Relaxed structures: Pnma Bi2S3(100) on I-42d CuGaSe2(110)

2 cells of Bi2S3(100) on 2 of CuGaSe2(110), with [010] along [1-10]; the film is strained by −0.5% and −0.8% in the plane and +0.9% along its normal. The learned potential PET-MAD placed the film on the substrate, for up to three pairs of terminations. DFT then relaxed up to 6 Å on each side of the interface, with the rest of the substrate held and the rest of the film rigid, and the same atoms of each slab alone.

The interface (32 Bi, 24 Cu, 24 Ga, 48 S and 48 Se atoms), relaxed in r2SCAN+rVV10:
176
Lattice="4.6083 6.4309 0 -8.9742 6.4309 0 0 0 60.48" pbc="T T F"
Se -3.401 2.473 6.921
Se -5.584 8.904 6.921
Se -7.938 5.701 7.263
Se -1.146 5.7 7.263
Ga -5.898 6.819 7.841
Ga 0.893 6.819 7.841
Cu -1.494 3.41 7.867
Cu -3.676 9.841 7.867
Cu -6.474 9.459 9.063
Cu 0.317 9.459 9.063
Se 0.098 2.423 9.276
Se -4.485 5.522 9.271
Se 2.306 5.522 9.271
Ga -2.25 6.434 9.26
Ga 4.541 6.435 9.26
Se -2.085 8.853 9.276
Ga -1.067 3.226 11.231
Cu -5.586 6.423 11.216
Cu 1.205 6.423 11.216
Se -5.537 8.832 11.207
Se 1.254 8.832 11.207
Ga -3.25 9.657 11.231
Se -7.863 5.647 11.251
Se -1.071 5.647 11.251
Cu 0 0 13.21
Se 0.021 2.399 13.225
Ga -4.487 3.215 13.21
Ga 2.304 3.215 13.21
Se -4.448 5.639 13.194
Se 2.343 5.639 13.194
Cu -2.183 6.431 13.21
Se -2.161 8.83 13.225
Se -3.356 2.424 15.203
Cu -1.091 3.215 15.188
Se -1.07 5.615 15.172
Ga -5.579 6.431 15.188
Ga 1.213 6.431 15.188
Se -5.539 8.855 15.203
Cu -3.274 9.646 15.188
Se -3.253 12.045 15.172
Ga 0 0 17.165
Se 0.039 2.424 17.15
Cu -4.487 3.215 17.165
Cu 2.304 3.215 17.165
Se -4.466 5.615 17.181
Se 2.326 5.615 17.181
Ga -2.183 6.431 17.165
Se -2.144 8.855 17.15
Ga -1.091 3.215 19.143
Cu -5.579 6.431 19.143
Cu 1.213 6.431 19.143
Se -5.557 8.83 19.128
Se 1.234 8.83 19.128
Ga -3.274 9.646 19.143
Se -7.843 5.639 19.159
Se -1.052 5.639 19.159
Cu 0 0 21.121
Se 0.021 2.399 21.136
Ga -4.487 3.215 21.121
Ga 2.304 3.215 21.121
Se -4.448 5.639 21.106
Se 2.343 5.639 21.106
Cu -2.183 6.431 21.121
Se -2.161 8.83 21.136
Se -3.356 2.424 23.114
Cu -1.091 3.215 23.099
Se -1.07 5.615 23.084
Ga -5.579 6.431 23.099
Ga 1.213 6.431 23.099
Se -5.539 8.855 23.114
Cu -3.274 9.646 23.099
Se -3.253 12.045 23.084
Se 0.067 2.415 25.023
Se 2.377 5.568 25.049
Ga -2.21 6.445 25.047
Se -4.492 5.633 25.121
Ga -8.932 6.426 25.11
Se -2.193 8.873 25.085
Cu -6.626 9.588 25.149
Cu 0.072 9.664 25.053
Se 1.265 8.763 26.93
Ga -1.056 3.206 27.017
Se -1.007 5.639 26.97
Cu 1.293 6.337 26.995
Ga -3.401 9.648 27.066
Se -7.838 5.633 27.151
Se -5.622 8.739 27.165
Cu -5.489 6.284 27.264
Ga -4.718 3.552 28.394
Cu -2.458 6.621 28.494
Se -0.102 2.452 29.035
Ga 2.091 3.451 28.976
Se 2.171 5.766 29.07
Cu 4.442 6.454 29.053
Se -2.144 8.89 29.055
Se -4.386 5.653 29.321
S -6.16 9.193 31.182
S -3.848 12.419 31.187
Bi -3.612 9.851 31.922
Bi -5.949 6.56 31.96
S -0.743 2.879 32.322
S 1.554 6.097 32.344
S -3.267 7.13 33.206
S -0.99 10.351 33.194
Bi 3.711 6.989 33.544
Bi 1.356 3.808 33.582
Bi -2.759 4.318 34.02
Bi -0.446 7.538 34.038
S -4.5 10.429 34.301
S -6.804 7.233 34.352
S -0.492 5.121 35.243
S 1.834 8.343 35.236
Bi -4.255 7.828 35.559
Bi -1.963 11.058 35.582
S -3.932 5.153 36.239
S -1.611 8.381 36.254
S 1.771 3.516 37.059
S 4.075 6.731 37.059
Bi -0.823 2.945 37.679
Bi 1.481 6.161 37.679
S -6.095 6.707 38.097
S -3.79 9.923 38.097
S -1.115 5.569 38.975
S 1.19 8.784 38.975
Bi -6.008 9.079 39.331
Bi -3.704 12.295 39.331
Bi -4.028 5.234 39.694
Bi -1.724 8.45 39.694
S 0.054 2.304 40.061
S 2.358 5.519 40.061
S -3.943 7.604 40.932
S -1.639 10.819 40.932
Bi -0.237 4.934 41.359
Bi 2.067 8.149 41.359
S -2.84 4.369 41.974
S -0.536 7.584 41.974
S -6.176 9.19 42.796
S -3.871 12.406 42.796
Bi -5.882 6.547 43.422
Bi -3.578 9.763 43.422
S -0.608 2.785 43.837
S 1.696 6.001 43.837
S -3.282 7.137 44.715
S -0.978 10.352 44.715
Bi 1.61 3.628 45.073
Bi 3.914 6.843 45.073
Bi -2.675 4.262 45.436
Bi -0.371 7.478 45.436
S -6.754 7.189 45.811
S -4.449 10.404 45.811
S -0.458 5.107 46.672
S 1.846 8.322 46.672
Bi -4.154 7.775 47.098
Bi -1.85 10.99 47.098
S -3.86 5.124 47.715
S -1.556 8.339 47.715
S 1.744 3.529 48.522
S 4.048 6.744 48.522
Bi -0.871 2.971 49.172
Bi 1.433 6.187 49.172
S -6.095 6.709 49.583
S -3.791 9.925 49.583
S -1.154 5.604 50.434
S 1.15 8.819 50.434
Bi -6.059 9.121 50.767
Bi -3.755 12.336 50.767
Bi -4.222 5.367 51.374
Bi -1.918 8.582 51.374
S 0.064 2.296 51.537
S 2.368 5.512 51.537
S -4.065 7.689 52.599
S -1.761 10.904 52.599
Bi -0.344 5.024 52.777
Bi 1.96 8.239 52.777
S -2.82 4.363 53.549
S -0.516 7.578 53.549

The strained slab of Pnma Bi2S3(100) alone (32 Bi and 48 S atoms), relaxed in r2SCAN+rVV10:
80
Lattice="4.6083 6.4309 0 -8.9742 6.4309 0 0 0 35.84" pbc="T T F"
S -6.189 9.167 6.755
S -3.884 12.384 6.753
Bi -6.018 6.613 7.527
Bi -3.715 9.831 7.528
S -0.763 2.846 7.707
S 1.54 6.064 7.709
S -3.307 7.103 8.767
S -1.003 10.316 8.767
Bi 1.382 3.744 8.931
Bi 3.687 6.957 8.931
Bi -2.759 4.277 9.538
Bi -0.455 7.491 9.539
S -6.825 7.191 9.872
S -4.522 10.405 9.872
S -0.492 5.083 10.726
S 1.813 8.299 10.723
Bi -4.24 7.772 11.131
Bi -1.937 10.988 11.131
S -3.927 5.114 11.783
S -1.623 8.328 11.784
S 1.741 3.503 12.597
S 4.045 6.718 12.597
Bi -0.854 2.932 13.217
Bi 1.45 6.148 13.217
S -6.125 6.694 13.635
S -3.821 9.91 13.635
S -1.145 5.556 14.513
S 1.159 8.771 14.513
Bi -6.038 9.066 14.869
Bi -3.734 12.281 14.869
Bi -4.058 5.221 15.232
Bi -1.754 8.437 15.232
S 0.024 2.291 15.599
S 2.328 5.506 15.599
S -3.974 7.591 16.47
S -1.67 10.806 16.47
Bi -0.267 4.921 16.896
Bi 2.037 8.136 16.896
S -2.871 4.356 17.511
S -0.567 7.571 17.511
S -6.206 9.177 18.334
S -3.902 12.393 18.334
Bi -5.913 6.534 18.96
Bi -3.609 9.749 18.96
S -0.638 2.772 19.375
S 1.666 5.988 19.375
S -3.313 7.124 20.252
S -1.009 10.339 20.252
Bi 1.58 3.615 20.61
Bi 3.884 6.83 20.61
Bi -2.705 4.249 20.974
Bi -0.401 7.464 20.974
S -6.784 7.176 21.348
S -4.48 10.391 21.348
S -0.489 5.094 22.209
S 1.815 8.309 22.209
Bi -4.185 7.762 22.636
Bi -1.881 10.977 22.636
S -3.891 5.111 23.253
S -1.587 8.326 23.253
S 1.714 3.516 24.06
S 4.018 6.731 24.06
Bi -0.901 2.958 24.71
Bi 1.403 6.174 24.71
S -6.126 6.696 25.121
S -3.821 9.912 25.121
S -1.184 5.591 25.972
S 1.12 8.806 25.972
Bi -6.09 9.108 26.305
Bi -3.785 12.323 26.305
Bi -4.253 5.354 26.912
Bi -1.948 8.569 26.912
S 0.034 2.283 27.074
S 2.338 5.499 27.074
S -4.096 7.676 28.136
S -1.792 10.891 28.136
Bi -0.375 5.011 28.315
Bi 1.929 8.226 28.315
S -2.851 4.35 29.087
S -0.547 7.565 29.087
